Relaxed structures: Pm-3n Mo3Ge(100) on P42/mnm MgF2(110)

4 cells of Mo3Ge(100) on 5 of MgF2(110), with [011] along [1-11]; the film is strained by +4.0% and −3.0% in the plane and −0.1% along its normal. The learned potential PET-MAD placed the film on the substrate, for up to three pairs of terminations. DFT then relaxed up to 6 Å on each side of the interface, with the rest of the substrate held and the rest of the film rigid, and the same atoms of each slab alone.

The interface (120 F, 20 Ge, 60 Mg and 60 Mo atoms), relaxed in r2SCAN+rVV10:
260
Lattice="3.0267 6.4861 0 -12.1067 6.4861 0 0 0 44.8" pbc="T T F"
F -0.003 0.006 6.716
F -9.083 6.492 6.716
F -6.056 6.492 6.716
F -3.029 6.492 6.716
F -0.003 6.492 6.716
F -1.512 2.018 7.914
F -7.565 4.469 7.903
F -4.538 4.469 7.903
F -1.511 4.469 7.903
F 1.515 4.469 7.903
Mg -10.595 6.487 7.866
Mg -7.568 6.487 7.866
Mg -4.542 6.487 7.866
Mg -1.515 6.487 7.866
Mg 1.512 6.487 7.866
F -10.592 8.504 7.914
F -7.565 8.504 7.914
F -4.538 8.503 7.914
F -1.512 8.504 7.914
F -7.565 10.955 7.903
Mg -6.052 3.244 8.121
Mg -3.025 3.243 8.121
Mg 0.002 3.244 8.121
Mg -9.078 9.73 8.121
Mg -6.052 9.73 8.121
F -9.082 6.482 9.272
F -6.055 6.482 9.272
F -3.029 6.482 9.272
F -0.002 6.482 9.272
F 3.025 6.482 9.272
F -6.053 3.248 10.029
F -3.027 3.248 10.029
F 0 3.248 10.029
F -9.08 9.734 10.029
F -6.053 9.734 10.029
Mg 0 0 11.245
Mg -9.08 6.486 11.245
Mg -6.053 6.486 11.245
Mg -3.026 6.486 11.245
Mg 0 6.486 11.245
F -1.513 1.288 11.278
Mg -4.54 3.245 11.326
Mg -1.513 3.245 11.326
Mg 1.513 3.245 11.326
F -7.566 5.201 11.283
F -4.539 5.201 11.283
F -1.513 5.201 11.283
F 1.514 5.201 11.283
F -10.593 7.774 11.278
F -7.566 7.774 11.278
F -4.54 7.774 11.278
F -1.513 7.774 11.278
Mg -7.567 9.731 11.326
Mg -4.54 9.731 11.326
F -7.566 11.687 11.283
F -6.053 3.243 12.576
F -3.027 3.243 12.576
F 0 3.243 12.576
F -9.08 9.729 12.576
F -6.053 9.729 12.576
F 0 0 13.26
F -9.08 6.486 13.26
F -6.053 6.486 13.26
F -3.027 6.486 13.26
F 0 6.486 13.26
F -1.513 1.963 14.539
Mg -6.053 3.243 14.539
Mg -3.027 3.243 14.539
Mg 0 3.243 14.539
F -7.567 4.523 14.539
F -4.54 4.523 14.539
F -1.513 4.523 14.539
F 1.513 4.523 14.539
Mg -10.593 6.486 14.539
Mg -7.567 6.486 14.539
Mg -4.54 6.486 14.539
Mg -1.513 6.486 14.539
Mg 1.513 6.486 14.539
F -10.593 8.45 14.539
F -7.567 8.45 14.539
F -4.54 8.45 14.539
F -1.513 8.45 14.539
Mg -9.08 9.729 14.539
Mg -6.053 9.729 14.539
F -7.567 11.009 14.539
F 0 0 15.819
F -9.08 6.486 15.819
F -6.053 6.486 15.819
F -3.027 6.486 15.819
F 0 6.486 15.819
F -6.053 3.243 16.503
F -3.027 3.243 16.503
F 0 3.243 16.503
F -9.08 9.729 16.503
F -6.053 9.729 16.503
Mg 0 0 17.782
F -1.513 1.28 17.782
Mg -4.54 3.243 17.782
Mg -1.513 3.243 17.782
Mg 1.513 3.243 17.782
F -7.567 5.206 17.782
F -4.54 5.206 17.782
F -1.513 5.206 17.782
F 1.513 5.206 17.782
Mg -9.08 6.486 17.782
Mg -6.053 6.486 17.782
Mg -3.027 6.486 17.782
Mg 0 6.486 17.782
F -10.593 7.766 17.782
F -7.567 7.766 17.782
F -4.54 7.766 17.782
F -1.513 7.766 17.782
Mg -7.567 9.729 17.782
Mg -4.54 9.729 17.782
F -7.567 11.692 17.782
F -6.053 3.243 19.062
F -3.027 3.243 19.062
F 0 3.243 19.062
F -9.08 9.729 19.062
F -6.053 9.729 19.062
F 0 0 19.746
F -9.08 6.486 19.746
F -6.053 6.486 19.746
F -3.027 6.486 19.746
F 0 6.486 19.746
F -1.509 1.953 21.021
Mg -3.013 3.238 21.014
F -7.572 4.527 21.016
F -4.537 4.516 21.037
F -1.507 4.525 21.023
F 1.507 4.522 21.038
Mg -10.594 6.484 21.044
Mg -7.573 6.487 21.034
Mg -4.541 6.482 21.026
Mg -1.512 6.485 21.025
Mg 1.519 6.479 21.037
F -10.595 8.442 21.036
F -7.561 8.444 21.038
F -4.547 8.441 21.028
F -1.517 8.45 21.044
Mg -9.08 9.726 21.034
Mg -3.04 9.729 21.013
F -7.566 11.011 21.035
Mg 0.002 3.235 21.055
Mg -6.056 9.731 21.055
F -9.08 6.483 22.342
F -6.049 6.47 22.321
F -3.026 6.484 22.325
F -0.007 6.498 22.32
F -9.08 12.969 22.344
F -2.979 3.24 22.971
F -0.021 3.217 23.032
F -9.08 9.723 22.98
F -6.038 9.738 23.03
F -3.075 9.719 22.969
Mg -4.54 3.236 24.143
F -4.531 5.218 24.294
F 1.489 5.225 24.261
Mg -9.069 6.504 24.324
Mg -6.055 6.457 24.277
Mg -3.028 6.479 24.292
Mg 0.002 6.496 24.276
F -7.545 7.725 24.265
F -4.523 7.726 24.348
F -1.522 7.737 24.287
Mg -10.578 9.724 24.337
Mg -7.586 9.713 24.337
Mg -9.094 12.938 24.329
F -1.516 1.267 24.364
Mg -1.537 3.238 24.375
F -7.568 5.204 24.37
F -1.533 5.232 24.366
F -10.627 7.739 24.353
Mg -4.525 9.718 24.37
F -7.532 11.698 24.361
F -3.16 3.204 25.505
F -5.928 3.259 25.495
F -9.082 9.705 25.507
F -0.009 3.436 25.568
F -6.051 9.512 25.568
Mo -4.57 3.215 27.371
Mo 0.058 4.805 27.356
Mo -10.684 6.439 27.414
Mo -6.098 8.138 27.353
Ge -5.346 5.694 28.113
Ge -0.789 7.218 28.126
Ge 0.727 2.371 28.311
Ge -6.851 10.54 28.307
Mo -1.958 2.799 28.522
Mo -2.687 5.247 28.523
Mo -7.997 6.068 28.496
Mo 1.871 6.846 28.48
Mo -3.449 7.676 28.511
Mo -8.714 8.478 28.491
Mo -4.167 10.124 28.519
Mo -9.516 10.93 28.499
Mo -4.574 3.216 29.687
Mo -0.056 4.887 29.686
Mo -10.625 6.46 29.703
Mo -6.068 8.027 29.683
Mo -4.211 6.04 30.847
Mo -1.914 6.875 30.845
Mo -0.416 1.999 30.865
Ge -2.304 4.02 30.912
Mo -6.443 5.255 30.851
Ge 2.235 5.639 30.911
Ge -8.358 7.281 30.909
Mo 0.318 7.66 30.851
Ge -3.821 8.895 30.909
Mo -10.269 9.3 30.862
Mo -7.961 10.101 30.863
Mo -5.709 10.919 30.865
Mo -4.576 3.214 32.163
Mo -0.036 4.828 32.165
Mo -10.627 6.46 32.176
Mo -6.088 8.086 32.163
Ge 0.72 2.402 33.348
Mo -1.932 2.808 33.349
Mo -2.681 5.243 33.348
Ge -5.333 5.645 33.348
Mo -7.985 6.051 33.349
Mo 1.859 6.865 33.348
Ge -0.793 7.266 33.348
Mo -3.446 7.672 33.349
Mo -8.734 8.486 33.348
Mo -4.194 10.108 33.348
Ge -6.847 10.509 33.348
Mo -9.499 10.915 33.349
Mo -4.573 3.212 34.618
Mo -0.033 4.833 34.618
Mo -10.626 6.455 34.618
Mo -6.086 8.076 34.618
Ge -2.302 4.023 35.702
Ge 2.238 5.645 35.702
Ge -8.355 7.266 35.702
Ge -3.816 8.888 35.702
Mo -0.412 2.006 35.759
Mo -6.466 5.249 35.759
Mo -4.202 6.035 35.757
Mo -1.926 6.871 35.759
Mo 0.338 7.657 35.757
Mo -10.256 9.278 35.757
Mo -7.979 10.114 35.759
Mo -5.716 10.9 35.757
Mo -4.571 3.211 37.184
Mo -0.031 4.833 37.184
Mo -10.624 6.455 37.184
Mo -6.084 8.076 37.184
Mo -1.922 2.792 37.969
Mo -2.682 5.252 37.969
Mo -7.975 6.035 37.969
Mo 1.858 6.874 37.969
Mo -3.435 7.657 37.969
Mo -8.735 8.495 37.969
Mo -4.195 10.117 37.969
Mo -9.488 10.9 37.969
Ge 0.725 2.4 38.187
Ge -5.328 5.644 38.187
Ge -0.788 7.265 38.187
Ge -6.841 10.508 38.187

The strained slab of Pm-3n Mo3Ge(100) alone (20 Ge and 60 Mo atoms), relaxed in r2SCAN+rVV10:
80
Lattice="3.0267 6.4861 0 -12.1067 6.4861 0 0 0 24" pbc="T T F"
Mo -4.609 3.152 6.583
Mo -0.083 4.768 6.583
Mo -10.653 6.399 6.586
Mo -6.149 8.005 6.586
Ge 0.676 2.339 7.397
Ge -5.372 5.58 7.395
Ge -0.834 7.202 7.396
Ge -6.888 10.445 7.385
Mo -1.984 2.751 7.708
Mo -2.712 5.17 7.709
Mo -8.037 5.997 7.713
Mo 1.83 6.789 7.714
Mo -3.498 7.616 7.714
Mo -8.765 8.408 7.713
Mo -4.229 10.033 7.714
Mo -9.546 10.859 7.714
Mo -4.617 3.148 8.874
Mo -0.078 4.772 8.874
Mo -10.67 6.389 8.879
Mo -6.132 8.016 8.879
Mo -0.441 1.937 10.051
Ge -2.347 3.959 10.114
Mo -6.495 5.183 10.053
Ge 2.19 5.581 10.117
Mo -4.255 5.982 10.051
Mo -1.955 6.802 10.055
Ge -8.401 7.203 10.12
Mo 0.286 7.602 10.055
Ge -3.858 8.824 10.117
Mo -10.307 9.221 10.053
Mo -8.008 10.05 10.05
Mo -5.767 10.841 10.051
Mo -4.616 3.149 11.371
Mo -0.078 4.77 11.371
Mo -10.672 6.392 11.372
Mo -6.129 8.013 11.372
Ge 0.678 2.337 12.547
Mo -1.974 2.743 12.548
Mo -2.723 5.178 12.547
Ge -5.375 5.58 12.547
Mo -8.027 5.986 12.548
Mo 1.817 6.8 12.547
Ge -0.835 7.201 12.547
Mo -3.487 7.607 12.548
Mo -8.776 8.421 12.547
Mo -4.236 10.043 12.547
Ge -6.888 10.444 12.547
Mo -9.54 10.85 12.548
Mo -4.615 3.147 13.817
Mo -0.075 4.768 13.817
Mo -10.668 6.39 13.817
Mo -6.128 8.011 13.817
Ge -2.344 3.958 14.901
Ge 2.196 5.58 14.901
Ge -8.397 7.201 14.901
Ge -3.857 8.823 14.901
Mo -0.454 1.941 14.959
Mo -6.507 5.184 14.959
Mo -4.244 5.97 14.956
Mo -1.967 6.806 14.959
Mo 0.296 7.592 14.956
Mo -10.297 9.213 14.956
Mo -8.021 10.049 14.959
Mo -5.757 10.835 14.956
Mo -4.613 3.147 16.383
Mo -0.073 4.768 16.383
Mo -10.666 6.39 16.383
Mo -6.126 8.011 16.383
Mo -1.963 2.728 17.168
Mo -2.724 5.188 17.169
Mo -8.016 5.971 17.168
Mo 1.816 6.809 17.169
Mo -3.476 7.592 17.168
Mo -8.777 8.43 17.169
Mo -4.237 10.052 17.169
Mo -9.53 10.835 17.168
Ge 0.684 2.336 17.386
Ge -5.37 5.579 17.386
Ge -0.83 7.2 17.386
Ge -6.883 10.443 17.386

The interface (120 F, 20 Ge, 60 Mg and 60 Mo atoms), relaxed in r2SCAN+rVV10:
260
Lattice="3.0267 6.4861 0 -12.1067 6.4861 0 0 0 44.8" pbc="T T F"
F -0.003 0.006 6.534
F -9.083 6.492 6.534
F -6.056 6.492 6.534
F -3.029 6.492 6.534
F -0.003 6.492 6.534
F -1.512 2.018 7.733
F -7.565 4.469 7.721
F -4.538 4.469 7.721
F -1.511 4.469 7.721
F 1.515 4.469 7.721
Mg -10.595 6.487 7.685
Mg -7.568 6.487 7.685
Mg -4.542 6.487 7.685
Mg -1.515 6.487 7.685
Mg 1.512 6.487 7.685
F -10.592 8.504 7.733
F -7.565 8.504 7.733
F -4.538 8.503 7.733
F -1.512 8.504 7.733
F -7.565 10.955 7.721
Mg -6.052 3.244 7.94
Mg -3.025 3.243 7.94
Mg 0.002 3.244 7.94
Mg -9.078 9.73 7.94
Mg -6.052 9.73 7.94
F -9.082 6.482 9.091
F -6.055 6.482 9.091
F -3.029 6.482 9.091
F -0.002 6.482 9.091
F 3.025 6.482 9.091
F -6.053 3.248 9.847
F -3.027 3.248 9.847
F 0 3.248 9.847
F -9.08 9.734 9.847
F -6.053 9.734 9.847
Mg 0 0 11.064
F -1.513 1.288 11.097
Mg -4.54 3.245 11.144
Mg -1.513 3.245 11.144
Mg 1.513 3.245 11.144
F -7.566 5.201 11.102
F -4.539 5.201 11.102
F -1.513 5.201 11.102
F 1.514 5.201 11.102
Mg -9.08 6.486 11.064
Mg -6.053 6.486 11.064
Mg -3.026 6.486 11.064
Mg 0 6.486 11.064
F -10.593 7.774 11.097
F -7.566 7.774 11.097
F -4.54 7.774 11.097
F -1.513 7.774 11.097
Mg -7.567 9.731 11.144
Mg -4.54 9.731 11.144
F -7.566 11.687 11.102
F -6.053 3.243 12.395
F -3.027 3.243 12.395
F 0 3.243 12.395
F -9.08 9.729 12.395
F -6.053 9.729 12.395
F 0 0 13.078
F -9.08 6.486 13.078
F -6.053 6.486 13.078
F -3.027 6.486 13.078
F 0 6.486 13.078
F -1.513 1.963 14.358
Mg -6.053 3.243 14.358
Mg -3.027 3.243 14.358
Mg 0 3.243 14.358
F -7.567 4.523 14.358
F -4.54 4.523 14.358
F -1.513 4.523 14.358
F 1.513 4.523 14.358
Mg -10.593 6.486 14.358
Mg -7.567 6.486 14.358
Mg -4.54 6.486 14.358
Mg -1.513 6.486 14.358
Mg 1.513 6.486 14.358
F -10.593 8.45 14.358
F -7.567 8.45 14.358
F -4.54 8.45 14.358
F -1.513 8.45 14.358
Mg -9.08 9.729 14.358
Mg -6.053 9.729 14.358
F -7.567 11.009 14.358
F 0 0 15.638
F -9.08 6.486 15.638
F -6.053 6.486 15.638
F -3.027 6.486 15.638
F 0 6.486 15.638
F -6.053 3.243 16.321
F -3.027 3.243 16.321
F 0 3.243 16.321
F -9.08 9.729 16.321
F -6.053 9.729 16.321
Mg 0 0 17.601
F -1.513 1.28 17.601
Mg -4.54 3.243 17.601
Mg -1.513 3.243 17.601
Mg 1.513 3.243 17.601
F -7.567 5.206 17.601
F -4.54 5.206 17.601
F -1.513 5.206 17.601
F 1.513 5.206 17.601
Mg -9.08 6.486 17.601
Mg -6.053 6.486 17.601
Mg -3.027 6.486 17.601
Mg 0 6.486 17.601
F -10.593 7.766 17.601
F -7.567 7.766 17.601
F -4.54 7.766 17.601
F -1.513 7.766 17.601
Mg -7.567 9.729 17.601
Mg -4.54 9.729 17.601
F -7.567 11.692 17.601
F -6.053 3.243 18.881
F -3.027 3.243 18.881
F 0 3.243 18.881
F -9.08 9.729 18.881
F -6.053 9.729 18.881
F 0 0 19.564
F -9.08 6.486 19.564
F -6.053 6.486 19.564
F -3.027 6.486 19.564
F 0 6.486 19.564
F -1.519 1.96 20.842
Mg -3.024 3.239 20.845
Mg -6.058 3.251 20.843
F -7.565 4.529 20.846
F -1.519 4.527 20.85
Mg -4.541 6.489 20.836
Mg -1.513 6.487 20.836
F -10.597 8.447 20.848
F -7.556 8.45 20.849
Mg -0.001 3.238 20.851
F -4.537 4.525 20.854
F 1.503 4.527 20.853
Mg -10.595 6.49 20.892
Mg -7.581 6.493 20.854
Mg 1.525 6.484 20.861
F -4.54 8.451 20.855
F -1.522 8.453 20.852
Mg -9.081 9.732 20.853
Mg -6.057 9.74 20.855
F -7.563 11.018 20.853
F -6.048 6.471 22.131
F -3.029 6.49 22.138
F -0.017 6.51 22.133
F -9.066 6.489 22.183
F 3.015 6.489 22.184
F -3.032 3.241 22.822
F -0.041 3.24 22.811
F -6.057 3.256 22.82
F -9.076 9.73 22.787
F -6.026 9.743 22.832
Mg -4.546 3.249 24.086
Mg -1.534 3.258 24.135
Mg 1.463 3.261 24.125
F 1.485 5.24 24.068
F -1.545 5.254 24.126
Mg -6.059 6.496 24.069
Mg -3.031 6.492 24.095
Mg -0.001 6.485 24.076
F -7.538 7.748 24.102
F -4.518 7.733 24.118
F -10.643 7.771 24.135
Mg -7.533 9.729 24.138
Mg -4.526 9.727 24.129
F -1.546 1.281 24.204
F -7.552 5.221 24.21
F -4.565 5.237 24.163
Mg -9.091 6.538 24.204
F -1.503 7.75 24.177
F -7.514 11.702 24.15
Mg -9.079 12.944 24.214
F -9.089 9.747 25.222
F -3.104 3.377 25.366
F -0.082 3.479 25.363
F -5.957 9.474 25.4
F -2.978 9.652 25.364
Ge -3.118 6.563 27.44
Ge -1.555 1.627 27.524
Ge -7.696 5.007 27.513
Ge -9.167 9.807 27.478
Mo -3.443 3.648 27.598
Mo -1.139 4.46 27.608
Mo -5.108 8.687 27.572
Mo -2.782 9.467 27.597
Mo 1.1 5.376 27.702
Mo -9.562 7 27.669
Mo -7.341 7.736 27.705
Mo -8.782 12.596 27.673
Mo -5.384 5.768 28.442
Mo -0.847 7.354 28.444
Mo 0.702 2.466 28.507
Mo -6.928 10.653 28.508
Mo -1.984 2.902 29.936
Ge -4.63 3.322 29.932
Mo -2.758 5.351 29.899
Mo -3.471 7.775 29.898
Mo -4.25 10.221 29.931
Ge -0.121 4.928 29.96
Mo -8.009 6.159 29.964
Ge -10.682 6.564 29.993
Mo 1.778 6.964 29.967
Ge -6.104 8.2 29.951
Mo -8.781 8.609 29.972
Mo -9.553 10.999 29.975
Mo -5.379 5.752 31.031
Mo -0.855 7.377 31.032
Mo 0.655 2.521 31.063
Mo -6.886 10.606 31.063
Ge -1.602 1.698 32.366
Mo -3.496 3.718 32.365
Mo -1.227 4.541 32.365
Ge -7.655 4.941 32.366
Mo 1.044 5.34 32.365
Ge -3.115 6.562 32.366
Mo -9.549 6.961 32.365
Mo -7.28 7.784 32.365
Mo -5.009 8.583 32.365
Mo -2.74 9.405 32.365
Ge -9.168 9.805 32.366
Mo -8.794 12.649 32.365
Mo 0.667 2.509 33.575
Mo -5.387 5.752 33.575
Mo -0.847 7.373 33.575
Mo -6.9 10.616 33.575
Mo -1.974 2.9 34.833
Ge -4.627 3.32 34.788
Ge -0.087 4.941 34.788
Mo -2.742 5.361 34.837
Mo -8.028 6.143 34.833
Ge -10.68 6.563 34.788
Mo 1.798 6.983 34.837
Mo -3.488 7.765 34.833
Ge -6.14 8.184 34.788
Mo -8.796 8.604 34.837
Mo -4.256 10.226 34.837
Mo -9.541 11.008 34.833
Mo 0.67 2.507 36.065
Mo -5.383 5.75 36.065
Mo -0.843 7.371 36.065
Mo -6.897 10.614 36.065
Mo -3.509 3.757 37.185
Mo -1.214 4.512 37.185
Mo 1.031 5.379 37.185
Mo -9.563 7 37.185
Mo -7.268 7.755 37.185
Mo -5.023 8.622 37.185
Mo -2.728 9.377 37.185
Mo -8.781 12.619 37.185
Ge -1.605 1.71 37.584
Ge -7.659 4.953 37.584
Ge -3.119 6.574 37.584
Ge -9.172 9.818 37.584
Mo 0.676 2.482 38.364
Mo -5.377 5.725 38.364
Mo -0.837 7.347 38.364
Mo -6.891 10.59 38.364

The strained slab of Pm-3n Mo3Ge(100) alone (20 Ge and 60 Mo atoms), relaxed in r2SCAN+rVV10:
80
Lattice="3.0267 6.4861 0 -12.1067 6.4861 0 0 0 24" pbc="T T F"
Ge -1.65 1.724 6.485
Ge -7.703 4.967 6.485
Ge -3.163 6.588 6.485
Ge -9.217 9.831 6.485
Mo -3.525 3.77 6.732
Mo -1.288 4.542 6.732
Mo 1.015 5.391 6.732
Mo -9.579 7.013 6.732
Mo -7.341 7.785 6.732
Mo -5.039 8.634 6.732
Mo -2.801 9.407 6.733
Mo -8.854 12.65 6.732
Mo 0.62 2.534 7.533
Mo -5.433 5.777 7.533
Mo -0.893 7.399 7.533
Mo -6.946 10.642 7.533
Mo -2.019 2.927 8.991
Ge -4.676 3.346 9.029
Ge -0.136 4.967 9.029
Mo -2.794 5.387 8.99
Mo -8.072 6.17 8.991
Ge -10.729 6.589 9.029
Mo 1.746 7.009 8.99
Mo -3.532 7.792 8.991
Ge -6.189 8.21 9.029
Mo -8.847 8.631 8.991
Mo -4.307 10.252 8.99
Mo -9.586 11.035 8.991
Mo 0.621 2.535 10.116
Mo -5.432 5.778 10.116
Mo -0.892 7.4 10.116
Mo -6.946 10.643 10.116
Ge -1.648 1.724 11.421
Mo -3.542 3.744 11.419
Mo -1.273 4.567 11.419
Ge -7.701 4.967 11.421
Mo 0.998 5.366 11.419
Ge -3.161 6.588 11.421
Mo -9.595 6.987 11.419
Mo -7.326 7.81 11.419
Mo -5.055 8.609 11.419
Mo -2.786 9.432 11.419
Ge -9.214 9.831 11.421
Mo -8.84 12.675 11.419
Mo 0.621 2.535 12.629
Mo -5.433 5.778 12.629
Mo -0.893 7.399 12.629
Mo -6.946 10.642 12.629
Ge -4.673 3.346 13.843
Ge -0.133 4.967 13.843
Ge -10.726 6.589 13.843
Ge -6.186 8.21 13.843
Mo -2.02 2.926 13.887
Mo -2.788 5.387 13.891
Mo -8.074 6.169 13.887
Mo 1.752 7.009 13.891
Mo -3.534 7.791 13.887
Mo -8.842 8.63 13.891
Mo -4.302 10.252 13.891
Mo -9.587 11.034 13.887
Mo 0.624 2.533 15.119
Mo -5.429 5.776 15.119
Mo -0.889 7.397 15.119
Mo -6.943 10.64 15.119
Mo -3.555 3.783 16.24
Mo -1.26 4.538 16.24
Mo 0.985 5.405 16.24
Mo -9.609 7.026 16.24
Mo -7.313 7.781 16.24
Mo -5.069 8.648 16.24
Mo -2.773 9.403 16.24
Mo -8.827 12.646 16.24
Ge -1.651 1.736 16.638
Ge -7.705 4.979 16.638
Ge -3.165 6.601 16.638
Ge -9.218 9.844 16.638
Mo 0.63 2.508 17.418
Mo -5.423 5.752 17.418
Mo -0.883 7.373 17.418
Mo -6.937 10.616 17.418
